Relaxed structures from a DFT study of one Cu atom on free-standing graphene with a six-atom hole (one ring) whose 6 rim atoms are replaced by N

They can include metastable forms and reference structures, such as a clean host or a free molecule. Learned potentials proposed many of the starting structures, and made any amorphous part.

A slab (C60CuN6), relaxed in r2SCAN+rVV10:
67
Lattice="14.7285 0 0 -7.3642 12.7552 0 0 0 14" pbc="T T F"
C 3.615 0.724 7.007
C 6.133 0.693 7.004
C 8.614 0.693 6.997
C 11.125 0.72 6.995
Cu -0.493 0.862 7.001
N 2.453 1.4 7.009
C 4.888 1.396 7.014
C 7.371 1.398 7.008
C 9.854 1.395 6.999
N 12.288 1.41 6.993
C 2.455 2.749 7.014
N -0.003 2.814 6.999
C 4.903 2.813 7.026
C 7.37 2.82 7.021
C 9.837 2.815 7.005
C 12.283 2.776 6.993
C -1.181 3.504 6.991
C 1.182 3.481 7.004
C 3.668 3.511 7.024
C 6.138 3.527 7.03
C 8.6 3.528 7.017
C 11.065 3.52 6.997
C -1.217 4.928 6.982
C 1.228 4.914 6.996
C 3.682 4.939 7.023
C 6.143 4.948 7.033
C 8.598 4.95 7.018
C 11.056 4.945 6.993
C 0.007 5.641 6.981
C 2.457 5.641 7.006
C -2.45 5.65 6.98
C 4.91 5.658 7.029
C 7.368 5.66 7.028
C 9.824 5.662 7.004
C -2.452 7.074 6.974
C 0.009 7.066 6.973
C 2.467 7.068 6.996
C 4.92 7.082 7.022
C 7.37 7.089 7.022
C 9.821 7.085 6.999
C -3.684 7.791 6.982
C -1.222 7.781 6.967
C 1.236 7.78 6.978
C 3.694 7.788 7.006
C 6.148 7.806 7.021
C 8.589 7.809 7.009
C -3.694 9.218 6.982
C -1.222 9.2 6.967
C 1.24 9.199 6.974
C 3.71 9.217 6.997
C 6.207 9.24 7.011
C 8.538 9.244 7.004
C -2.462 9.915 6.975
C 0.008 9.907 6.969
C 2.476 9.913 6.984
N 7.368 9.909 7.006
C -4.911 9.981 6.994
C 4.926 9.98 7.003
N -4.901 11.325 7
C -2.469 11.332 6.984
C 0.009 11.329 6.978
C 2.487 11.331 6.985
N 4.92 11.327 7
C -3.744 11.999 6.997
C -1.231 12.033 6.987
C 1.245 12.033 6.985
C 3.757 11.999 6.993

A slab (C60CuN6), relaxed in r2SCAN+rVV10:
67
Lattice="14.7285 0 0 -7.3642 12.7552 0 0 0 14" pbc="T T F"
C 3.611 0.739 7.02
C 6.122 0.707 7.001
C 8.593 0.707 6.981
C 11.084 0.729 6.979
N 2.45 1.419 7.022
C 4.88 1.411 7.012
C 7.357 1.415 6.991
C 9.832 1.412 6.98
N 12.271 1.407 6.985
N -0.002 2.83 7.01
C 2.45 2.759 7.019
C 4.893 2.827 7.011
C 7.36 2.833 6.994
C 9.828 2.828 6.985
C 12.287 2.76 6.993
C -1.165 3.501 7.004
C 1.167 3.499 7.015
C 3.661 3.527 7.016
C 6.13 3.543 7.003
C 8.593 3.542 6.99
C 11.066 3.522 6.992
C -1.222 4.935 7.008
C 1.221 4.933 7.012
C 11.054 4.947 7.001
C 3.675 4.953 7.01
C 6.134 4.96 7.002
C 8.591 4.962 6.997
C -2.451 5.659 7.008
C 0.001 5.653 7.009
C 2.451 5.661 7.007
C 4.903 5.673 7.003
C 7.362 5.676 7
C 9.822 5.672 7.002
C -2.459 7.082 7.012
C 0.002 7.081 7.005
C 2.46 7.084 6.997
C 4.912 7.096 6.996
C 7.363 7.102 7.002
C 9.814 7.096 7.01
C -3.688 7.804 7.015
C -1.228 7.794 7.009
C 1.228 7.794 6.996
C 3.691 7.806 6.991
C 6.141 7.822 6.996
C 8.583 7.823 7.008
C -3.7 9.227 7.018
C -1.231 9.213 7.006
C 1.232 9.214 6.988
C 3.706 9.234 6.983
C 6.194 9.253 6.993
C 8.528 9.261 7.01
C -2.47 9.929 7.014
C -0.002 9.922 6.994
C 2.466 9.927 6.981
N 7.362 9.93 7.001
C -4.916 9.997 7.018
C 4.923 9.99 6.984
N -4.91 11.336 7.02
C -2.482 11.345 7.013
C -0.004 11.341 6.991
C 2.471 11.344 6.978
N 4.909 11.35 6.981
C -3.751 12.017 7.02
C -1.242 12.049 7.002
C 3.722 12.025 6.978
C 1.229 12.051 6.981
Cu 6.354 12.749 6.992
